Relaxed structures from a DFT study of these cases:
- an O vacancy with added SH near the interface of amorphous SiO2 on amorphous InGaZnO4 (model 2)
- an O vacancy near the interface of amorphous SiO2 on amorphous InGaZnO4 (model 2)

They can include metastable forms and reference structures, such as a clean host or a free molecule. Learned potentials proposed many of the starting structures, and made any amorphous part.

A periodic cell (Ga20HIn20O149SSi35Zn20, charge +2, net moment 1 μB), relaxed in HSE06:
246
Lattice="11 0 0 0 11 0 0 0 26.7144" pbc="T T T"
In 0.035 9.003 0.023
In 8.383 5.732 0.064
O 3.507 9.038 0.109
Zn 8.969 1.199 0.211
O 6.943 1.46 0.165
Zn 10.697 3.511 0.585
O 7.185 3.954 0.588
O 6.739 6.891 0.743
Zn 5.862 0.113 0.863
O 6.76 9.434 0.895
O 9.694 10.566 1.017
Ga 2.559 10.52 1.064
Zn 2.688 7.555 1.197
O 9.778 7.801 1.234
Zn 2.305 2.608 1.66
O 3.976 6.228 1.679
O 4.245 0.011 1.768
O 9.513 2.391 1.755
O 1.438 9.197 1.774
O 0.957 4.112 1.993
O 1.669 0.869 2.118
O 9.076 5.337 2.057
In 8.459 9.101 2.182
Zn 10.755 6.52 2.269
Zn 10.668 0.777 2.371
In 7.923 3.444 2.584
In 5.743 6.623 2.559
O 1.515 6.865 2.912
O 3.378 3.338 3.029
In 2.852 5.296 3.183
O 9.208 10.652 3.332
O 6.565 2.108 3.399
O 7.467 7.651 3.439
Ga 4.621 10.27 3.442
O 6.794 5.096 3.647
Ga 1.654 8.628 3.586
O 3.568 8.774 3.649
In 0.113 3.627 3.81
Ga 8.527 5.996 3.79
O 6.448 10.277 3.764
Zn 4.762 2.473 3.953
Zn 1.966 0.85 4.214
O 0.186 1.65 4.192
O 9.179 4.06 4.351
O 4.477 6.277 4.383
O 10.101 6.737 4.363
O 3.932 0.644 4.461
Ga 7.102 0.818 4.584
O 0.989 10.048 4.594
Zn 10.122 0.098 5.082
O 1.57 4.672 5.069
Zn 6.932 8.712 5.104
Ga 5.774 5.191 5.319
Ga 3.751 7.757 5.377
O 8.62 1.308 5.512
O 1.823 7.819 5.498
O 4.615 3.683 5.582
O 5.042 9.073 5.884
In 0.298 6.381 6.041
O 8.398 9.607 6.045
Ga 2.803 3.604 6.067
O 6.677 6.783 6.136
O 2.391 1.794 6.203
O 6.168 1.015 6.279
In 9.024 3.242 6.323
O 7.092 4.274 6.394
Ga 1.144 9.502 6.426
In 4.281 0.133 6.498
O 10.998 10.971 6.873
O 9.613 5.329 6.996
O 3.979 6.725 6.958
O 10.896 2.99 7.237
Zn 7.925 0.413 7.273
Ga 0.92 1.478 7.344
Zn 6.153 2.784 7.271
Ga 7.819 5.86 7.279
O 2.715 9.95 7.256
Zn 5.528 7.809 7.449
O 10.95 8.346 7.444
Ga 9.15 8.901 7.532
O 2.854 4.074 7.831
O 8.061 2.279 8.077
O 1.142 6.117 8.129
Ga 3.022 5.883 8.239
O 8.38 7.437 8.324
Zn 0.003 4.504 8.421
O 4.429 0.75 8.582
O 8.43 10.153 8.748
Zn 3.312 2.544 8.944
O 5.473 8.979 8.888
O 1.677 1.419 9.017
O 5.479 3.167 9.029
O 7.202 5.396 9.017
Ga 0.68 7.806 9.221
In 3.549 9.851 9.16
O 4.256 5.878 9.647
O 2.567 7.901 9.569
Ga 8.644 2.716 9.762
Ga 8.729 6.234 9.796
O 9.511 4.406 9.914
Ga 5.707 4.771 9.885
O 9.998 1.54 10.091
Zn 9.847 10.619 10.051
In 7.051 9.066 10.183
O 0.375 9.45 10.154
O 10.482 6.852 10.3
In 5.389 1.485 10.363
Ga 0.739 1.975 10.481
O 1.21 3.792 10.57
O 3.797 2.709 10.928
Ga 3.623 7.161 10.961
O 7.435 2.195 11.133
O 3.341 10.604 11.057
Zn 10.956 5.082 11.221
O 7.952 7.252 11.161
O 6.08 10.735 11.258
O 5.304 7.99 11.505
O 8.656 9.831 11.518
Ga 2.758 3.951 11.721
O 6.176 4.86 11.7
In 1.505 9.971 11.84
O 0.875 0.99 11.991
O 3.073 5.726 12.013
In 9.553 8.089 12.382
In 7.623 0.44 12.487
O 2.877 8.323 12.477
In 4.507 9.713 12.528
In 6.474 6.676 12.631
Zn 6.842 3.411 12.707
S 10.678 5.964 13.215
O 2.08 3.506 13.329
O 0.088 9.188 13.298
H 8.888 4.939 13.494
O 6.228 1.836 13.552
Zn 3.097 6.738 13.648
In 1.234 1.671 13.916
O 8.288 4.285 13.938
O 8.012 7.46 13.868
O 5.395 10.495 14.14
O 2.003 10.697 14.052
O 8.504 0.149 14.23
O 10.476 2.841 14.238
O 5.085 6.691 14.192
Si 0.804 9.786 14.648
Si 5.446 0.994 14.725
In 1.065 4.601 14.806
O 3.956 1.609 15.002
Si 9.291 3.502 15.048
O 2.235 6.28 15.37
O 10.823 10.855 15.384
Si 8.032 7.781 15.475
Si 9.219 10.572 15.512
O 1.714 2.827 15.734
Si 5.165 7.357 15.68
O 1.229 8.668 15.711
O 9.085 8.966 15.683
O 3.836 8.291 15.753
O 8.257 2.676 15.9
O 6.524 8.191 15.883
O 10.093 4.6 16.046
Si 3.251 2.519 16.147
O 6.211 1.093 16.156
Si 2.392 7.686 16.213
O 4.122 3.871 16.261
O 8.474 6.54 16.411
Si 7.623 1.494 16.821
O 5.074 6.24 16.822
O 8.65 0.259 16.854
Si 9.409 5.539 17.256
Si 4.75 4.792 17.427
O 3.08 1.745 17.537
O 2.403 7.538 17.788
O 6.101 4.169 17.98
O 8.628 4.523 18.196
O 10.487 6.31 18.168
O 7.524 2.075 18.313
O 0.7 0.714 18.402
O 3.693 4.876 18.627
Si 1.991 1.693 18.723
Si 7.401 3.628 18.737
O 1.4 3.134 19.17
O 9.889 9.698 19.297
Si 2.517 7.91 19.356
Si 10.826 0.012 19.588
O 2.962 9.431 19.605
Si 10.811 6.543 19.771
O 2.888 1.069 19.913
O 1.074 7.52 19.942
O 3.608 7.013 20.103
Si 3.79 5.421 20.151
O 9.855 1.095 20.318
O 7.363 3.765 20.326
O 0.098 5.08 20.418
O 9.623 7.378 20.5
Si 1.241 3.929 20.581
Si 9.256 8.955 20.636
Si 2.534 10.649 20.584
O 0.936 10.572 20.692
O 5.234 5.202 20.76
O 2.627 4.668 20.97
O 7.661 9.04 20.962
Si 6.444 4.441 21.466
O 0.95 2.82 21.722
Si 9.344 0.579 21.775
O 9.775 9.968 21.85
O 7.727 0.535 21.882
O 3.164 10.642 22.038
Si 7.196 10.014 22.202
O 5.807 3.243 22.325
O 7.263 5.518 22.309
O 5.604 9.894 22.281
O 10.002 1.51 22.91
Si 4.398 10.632 23.044
Si 0.427 2.249 23.131
O 9.57 5.003 23.39
O 8.821 7.428 23.39
O 4.929 1.073 23.529
Si 8.23 5.916 23.53
Si 5.284 2.625 23.684
O 7.781 9.734 23.701
O 1.341 1.216 24.009
O 3.908 3.338 24.209
O 0.428 3.471 24.172
O 0.905 5.995 24.27
Si 8.836 8.707 24.379
O 3.877 9.872 24.356
Si 10.741 4.882 24.463
O 6.428 2.888 24.81
O 3.189 7.318 24.781
O 7.532 5.676 24.937
O 10.251 9.26 24.868
Si 3.98 8.619 25.341
Si 2.026 6.356 25.37
O 5.552 8.257 25.445
Si 1.164 1.262 25.625
Si 3.419 3.519 25.725
O 8.142 8.215 25.787
O 2.715 4.954 25.923
O 10.207 4.888 26.017
O 10.748 1.811 26.184
O 2.324 2.368 26.249
O 1.506 10.812 26.252
Si 6.313 2.923 26.419
Si 6.718 8.212 26.518
O 1.296 7.146 26.579
O 4.7 3.171 26.707

A periodic cell (Ga20HIn20O149SSi35Zn20, net moment 1 μB), relaxed in HSE06:
246
Lattice="11 0 0 0 11 0 0 0 26.7144" pbc="T T T"
In 10.975 9.043 0.021
O 6.949 1.464 0.139
In 8.407 5.765 0.093
O 3.506 9.033 0.108
Zn 9.003 1.158 0.185
Zn 10.726 3.505 0.597
O 7.2 3.97 0.571
O 6.729 6.907 0.723
Zn 5.874 0.145 0.914
O 6.792 9.473 0.876
O 9.73 10.546 0.941
Ga 2.532 10.514 1.067
Zn 2.664 7.553 1.205
O 9.736 7.82 1.254
O 4.221 0.021 1.75
O 9.507 2.396 1.719
Zn 2.343 2.55 1.736
O 3.981 6.244 1.67
O 1.427 9.174 1.766
O 1.007 4.061 2.005
O 1.628 0.838 2.118
O 9.096 5.332 2.058
In 8.496 9.233 2.22
Zn 10.729 6.579 2.311
Zn 10.558 0.742 2.396
In 7.925 3.444 2.577
In 5.746 6.651 2.561
O 1.515 6.843 2.909
O 3.506 3.326 2.996
In 2.866 5.259 3.156
O 6.631 2.026 3.346
O 7.483 7.653 3.417
Ga 4.579 10.267 3.429
O 8.953 10.809 3.494
O 6.786 5.092 3.631
Ga 1.641 8.611 3.587
O 3.542 8.761 3.64
O 6.379 10.205 3.719
In 0.105 3.625 3.817
Ga 8.517 6.006 3.787
Zn 4.845 2.402 3.995
Zn 1.929 0.83 4.225
O 0.162 1.645 4.182
Ga 7.393 0.668 4.362
O 9.172 4.078 4.351
O 4.473 6.267 4.377
O 10.092 6.759 4.363
O 3.889 0.63 4.452
O 0.941 10.024 4.581
O 1.584 4.666 5.046
Zn 10.103 0.114 5.108
Zn 6.91 8.698 5.084
Ga 5.772 5.184 5.313
Ga 3.738 7.736 5.373
O 1.816 7.813 5.5
O 8.627 1.351 5.601
O 4.625 3.664 5.58
O 5.025 9.039 5.882
Ga 2.809 3.592 6.048
In 0.288 6.381 6.039
O 6.668 6.784 6.134
O 8.333 9.59 6.074
O 6.174 1.002 6.224
O 2.359 1.8 6.181
In 9.006 3.255 6.344
O 7.08 4.285 6.405
Ga 1.138 9.503 6.424
In 4.336 0.095 6.474
O 0.005 10.968 6.887
O 9.602 5.343 7.006
O 3.968 6.707 6.961
Zn 7.847 0.42 7.242
Zn 6.135 2.745 7.223
O 2.719 9.957 7.236
Ga 0.916 1.488 7.342
O 10.884 2.997 7.262
Ga 7.802 5.866 7.288
Zn 5.515 7.805 7.45
O 10.939 8.349 7.45
Ga 9.135 8.914 7.535
O 2.833 4.062 7.817
O 8.035 2.3 8.11
Ga 3.009 5.861 8.235
O 1.133 6.126 8.16
O 8.376 7.446 8.345
Zn 10.992 4.518 8.418
O 4.434 0.748 8.576
O 8.422 10.18 8.746
Zn 3.333 2.537 8.925
O 5.455 8.974 8.895
O 1.684 1.425 9.017
O 5.462 3.172 8.997
O 7.188 5.41 9.033
Ga 0.675 7.822 9.225
In 3.533 9.87 9.15
O 2.558 7.928 9.589
O 4.224 5.857 9.658
Ga 8.646 2.738 9.766
Ga 8.719 6.246 9.809
O 9.514 4.437 9.932
Ga 5.691 4.761 9.878
Zn 9.856 10.647 10.017
O 10.004 1.568 10.118
In 7.065 9.085 10.156
O 0.379 9.474 10.153
In 5.409 1.483 10.338
O 10.475 6.895 10.351
Ga 0.752 1.987 10.479
O 1.217 3.803 10.598
O 3.817 2.72 10.932
Ga 3.614 7.168 10.953
O 3.342 10.624 11.059
O 7.449 2.213 11.154
Zn 10.962 5.103 11.225
O 7.94 7.266 11.172
O 6.104 10.736 11.276
O 5.282 7.977 11.512
O 8.695 9.851 11.512
Ga 2.78 3.967 11.712
O 6.144 4.86 11.71
In 1.511 9.976 11.841
O 0.892 0.998 11.993
O 3.043 5.751 12.024
In 9.581 8.099 12.337
In 7.68 0.458 12.468
O 2.871 8.357 12.502
In 4.531 9.729 12.502
In 6.471 6.682 12.627
Zn 6.813 3.403 12.698
S 10.66 5.954 13.242
O 2.127 3.519 13.34
O 0.099 9.193 13.322
H 8.866 4.928 13.527
O 6.249 1.821 13.575
Zn 3.106 6.776 13.645
In 1.262 1.698 13.898
O 8.02 7.442 13.881
O 8.28 4.26 13.969
O 1.983 10.739 14.11
O 10.475 2.812 14.23
O 5.083 6.705 14.216
O 5.322 10.49 14.183
O 8.419 0.045 14.271
Si 5.435 0.99 14.726
Si 0.789 9.808 14.671
In 1.085 4.631 14.778
O 3.956 1.65 14.993
Si 9.302 3.473 15.05
O 2.252 6.309 15.377
O 10.775 10.838 15.417
Si 8.036 7.747 15.483
Si 9.183 10.517 15.543
O 1.712 2.872 15.748
Si 5.17 7.375 15.695
O 1.239 8.7 15.742
O 9.101 8.911 15.749
O 3.852 8.319 15.801
O 8.287 2.629 15.916
O 6.539 8.188 15.907
Si 3.25 2.551 16.136
O 10.094 4.567 16.061
O 6.184 1.101 16.173
Si 2.4 7.709 16.221
O 4.131 3.897 16.267
O 8.448 6.492 16.424
Si 7.608 1.466 16.824
O 8.603 0.207 16.885
O 5.079 6.263 16.85
Si 9.407 5.506 17.257
Si 4.761 4.809 17.432
O 3.087 1.764 17.525
O 2.398 7.528 17.798
O 6.114 4.181 17.98
O 8.646 4.496 18.224
O 10.483 6.295 18.164
O 7.507 2.06 18.316
O 0.707 0.722 18.393
O 3.708 4.875 18.64
Si 2 1.702 18.707
Si 7.401 3.611 18.739
O 1.408 3.14 19.164
O 9.905 9.699 19.285
Si 2.514 7.906 19.359
Si 10.835 0.018 19.578
O 2.961 9.428 19.605
Si 10.807 6.538 19.762
O 2.9 1.069 19.892
O 1.07 7.516 19.947
O 3.604 7.013 20.115
Si 3.794 5.421 20.161
O 9.86 1.098 20.305
O 7.344 3.739 20.328
O 0.098 5.078 20.417
O 9.618 7.381 20.481
Si 1.242 3.926 20.579
Si 9.26 8.96 20.622
Si 2.544 10.657 20.575
O 0.946 10.585 20.683
O 5.235 5.206 20.777
O 7.665 9.056 20.943
O 2.626 4.668 20.973
Si 6.431 4.41 21.476
O 0.955 2.805 21.705
Si 9.354 0.582 21.767
O 9.786 9.972 21.83
O 7.738 0.542 21.866
O 3.183 10.655 22.022
Si 7.206 10.022 22.197
O 5.771 3.209 22.309
O 7.261 5.462 22.33
O 5.614 9.904 22.275
O 10.015 1.511 22.898
Si 0.442 2.251 23.131
Si 4.402 10.625 23.051
O 8.762 7.424 23.342
O 9.592 5.022 23.384
Si 8.232 5.899 23.539
O 4.928 1.061 23.551
Si 5.276 2.618 23.696
O 7.807 9.747 23.682
O 1.362 1.223 23.996
O 0.446 3.489 24.141
O 3.904 3.338 24.211
O 0.927 5.998 24.258
O 3.861 9.841 24.332
Si 8.844 8.686 24.355
Si 10.758 4.893 24.467
O 6.437 2.9 24.793
O 3.219 7.299 24.788
O 10.287 9.176 24.797
O 7.563 5.664 24.953
Si 2.033 6.362 25.378
O 5.573 8.294 25.44
Si 3.991 8.613 25.353
Si 1.186 1.268 25.624
Si 3.425 3.519 25.737
O 8.15 8.216 25.763
O 2.713 4.951 25.923
O 10.226 4.89 26.014
O 10.769 1.838 26.14
O 2.348 2.357 26.244
O 1.523 10.812 26.225
Si 6.334 2.933 26.412
Si 6.737 8.243 26.525
O 1.289 7.156 26.565
O 4.721 3.183 26.692

A periodic cell (Ga20In20O150Si35Zn20), relaxed in r2SCAN:
245
Lattice="11 0 0 0 11 0 0 0 26.7144" pbc="T T T"
O 4.747 3.191 0.005
In 10.983 9.037 0.037
In 8.449 5.843 0.136
O 3.495 9.053 0.11
Zn 9.031 1.171 0.245
O 6.996 1.496 0.196
Zn 10.746 3.518 0.621
O 7.228 4.007 0.599
O 6.705 6.941 0.729
O 6.789 9.511 0.903
Zn 5.901 0.205 0.984
O 9.742 10.542 0.99
Ga 2.543 10.506 1.085
Zn 2.673 7.553 1.222
O 9.712 7.787 1.25
Zn 2.372 2.526 1.744
O 3.973 6.231 1.67
O 4.234 0.026 1.781
O 9.564 2.409 1.8
O 1.433 9.165 1.797
O 1.049 4.055 2.021
O 9.119 5.331 2.112
O 1.636 0.825 2.15
In 8.483 9.239 2.257
Zn 10.722 6.589 2.355
Zn 10.579 0.716 2.453
In 7.926 3.447 2.607
In 5.748 6.637 2.574
O 1.512 6.83 2.929
O 3.542 3.303 2.995
In 2.857 5.231 3.165
O 6.639 2.008 3.385
O 7.496 7.644 3.444
Ga 4.606 10.252 3.452
O 8.972 10.812 3.55
Ga 1.646 8.588 3.618
O 6.793 5.079 3.665
O 3.557 8.747 3.663
O 6.411 10.198 3.746
In 0.089 3.593 3.805
Ga 8.527 5.995 3.852
Zn 4.857 2.396 4.031
Zn 1.963 0.805 4.243
O 0.206 1.62 4.251
O 9.181 4.077 4.41
O 4.487 6.252 4.38
O 10.103 6.776 4.406
O 3.91 0.616 4.479
Ga 7.399 0.678 4.453
O 0.961 10.003 4.618
O 1.579 4.634 5.071
Zn 6.941 8.691 5.108
Zn 10.117 0.084 5.153
Ga 5.763 5.169 5.355
Ga 3.758 7.722 5.386
O 1.831 7.771 5.536
O 4.601 3.652 5.609
O 8.68 1.36 5.665
O 5.049 9.028 5.908
Ga 2.8 3.582 6.087
In 0.258 6.346 6.118
O 6.718 6.785 6.147
O 8.362 9.551 6.12
O 6.224 0.963 6.248
O 2.428 1.764 6.253
In 9.069 3.287 6.436
O 7.056 4.258 6.434
In 4.347 0.082 6.511
Ga 1.144 9.444 6.462
O 4.062 6.643 6.931
O 0.015 10.918 6.925
O 9.576 5.352 7.042
Zn 7.93 0.405 7.316
Zn 6.203 2.691 7.282
O 10.974 2.985 7.312
Ga 7.8 5.845 7.334
O 2.733 9.897 7.264
Ga 0.943 1.421 7.358
Zn 5.576 7.797 7.457
O 10.934 8.295 7.491
Ga 9.129 8.857 7.602
O 2.768 4.078 7.882
O 8.083 2.297 8.134
O 1.19 6.127 8.146
Ga 3.079 5.956 8.272
Zn 0.683 4.261 8.541
O 8.342 7.429 8.496
O 4.472 0.644 8.61
O 8.463 10.146 8.797
Zn 3.405 2.468 8.896
O 1.725 1.398 9.029
O 5.429 3.049 9.025
O 7.256 5.274 9.043
O 5.487 8.828 8.985
In 3.564 9.774 9.183
Ga 0.736 7.751 9.279
O 2.674 7.777 9.547
O 4.321 5.787 9.64
Ga 8.681 2.684 9.815
Ga 5.744 4.647 9.879
Ga 8.808 6.068 9.867
O 10.012 1.448 10.101
O 0.582 9.456 10.128
Zn 9.944 10.495 10.061
O 9.468 4.325 10.226
In 7.157 8.813 10.231
O 10.553 6.822 10.393
In 5.329 1.337 10.49
Ga 0.746 1.933 10.475
O 1.17 3.804 10.453
O 3.71 2.603 10.929
Ga 3.793 7.082 10.968
O 7.431 2.083 11.101
O 3.487 10.601 11.093
O 8.059 7.005 11.293
O 6.195 10.553 11.255
Zn 10.927 4.995 11.435
O 8.816 9.617 11.519
Ga 2.77 3.944 11.648
O 5.474 7.791 11.609
O 6.018 4.702 11.695
In 1.624 9.98 11.91
O 0.843 0.963 11.996
O 3.062 5.703 11.993
In 7.803 0.343 12.309
In 9.752 7.765 12.445
O 2.97 8.294 12.438
In 4.685 9.579 12.529
Zn 6.844 3.295 12.691
In 6.692 6.34 12.799
O 10.799 5.979 13.041
O 1.763 3.586 13.098
O 6.052 1.687 13.311
O 0.159 9.083 13.339
Zn 3.134 6.716 13.627
O 7.937 4.5 13.777
In 1.02 1.771 13.904
O 10.245 3.093 14.043
O 8.149 7.428 13.968
O 1.943 10.784 14.065
O 8.368 0.209 14.193
O 5.104 6.618 14.213
O 5.125 10.479 14.265
In 0.761 4.818 14.497
Si 5.298 1.035 14.606
Si 0.768 9.845 14.654
Si 8.999 3.803 14.785
O 3.857 1.807 14.862
O 2.048 6.381 15.253
O 10.738 10.973 15.263
Si 8.001 7.877 15.522
Si 9.136 10.679 15.466
O 1.599 3.07 15.567
Si 5.12 7.407 15.637
O 3.753 8.298 15.628
O 9.029 9.091 15.75
O 8.174 2.871 15.796
O 9.877 4.88 15.814
O 6.455 8.294 15.79
O 1.172 8.828 15.834
O 6.122 1.257 16.007
Si 3.126 2.71 15.996
O 4.055 4.02 16.215
Si 2.31 7.735 16.151
O 8.325 6.736 16.629
Si 7.534 1.669 16.668
O 8.583 0.445 16.765
O 4.986 6.389 16.874
Si 9.345 5.633 17.207
O 2.927 1.878 17.363
Si 4.706 4.898 17.399
O 2.416 7.524 17.73
O 6.107 4.345 17.913
O 10.504 6.32 18.109
O 7.409 2.175 18.197
O 8.661 4.545 18.159
O 0.634 0.774 18.335
Si 1.936 1.758 18.617
O 3.689 4.868 18.644
Si 7.371 3.714 18.667
O 1.354 3.173 19.154
Si 2.514 7.92 19.293
O 9.873 9.744 19.265
Si 10.804 0.067 19.548
O 2.955 9.447 19.547
O 2.897 1.092 19.74
Si 10.8 6.562 19.714
O 1.067 7.542 19.89
O 3.599 7.033 20.072
Si 3.771 5.438 20.159
O 9.84 1.136 20.313
O 7.31 3.807 20.267
O 0.065 5.11 20.406
O 9.611 7.406 20.442
Si 2.551 10.706 20.489
Si 1.206 3.954 20.571
Si 9.254 8.984 20.606
O 0.951 10.643 20.628
O 5.192 5.218 20.828
O 2.589 4.701 20.969
O 7.661 9.069 20.955
Si 6.422 4.419 21.469
O 0.942 2.829 21.711
Si 9.352 0.598 21.775
O 9.798 9.988 21.82
O 7.733 0.555 21.888
O 3.212 10.756 21.935
Si 7.197 10.032 22.209
O 5.805 3.19 22.311
O 5.604 9.905 22.292
O 7.262 5.448 22.354
O 10.019 1.516 22.918
Si 4.377 10.646 23.028
Si 0.449 2.258 23.14
O 9.598 5.011 23.409
O 8.767 7.42 23.362
O 4.927 1.058 23.587
Si 8.235 5.892 23.563
Si 5.301 2.618 23.709
O 7.809 9.752 23.692
O 1.367 1.222 24.012
O 3.932 3.352 24.233
O 0.465 3.488 24.171
O 0.935 6.004 24.281
O 3.78 9.828 24.274
Si 8.844 8.692 24.366
Si 10.769 4.892 24.491
O 6.463 2.897 24.814
O 3.238 7.287 24.826
O 10.292 9.184 24.809
O 7.581 5.67 24.992
Si 3.977 8.642 25.343
Si 2.041 6.356 25.407
O 5.573 8.381 25.435
Si 1.19 1.266 25.641
Si 3.444 3.516 25.761
O 8.146 8.239 25.784
O 2.708 4.938 25.957
O 10.244 4.895 26.047
O 10.776 1.845 26.178
O 2.372 2.339 26.267
O 1.511 10.805 26.251
Si 6.368 2.961 26.436
Si 6.724 8.288 26.538
O 1.29 7.156 26.594
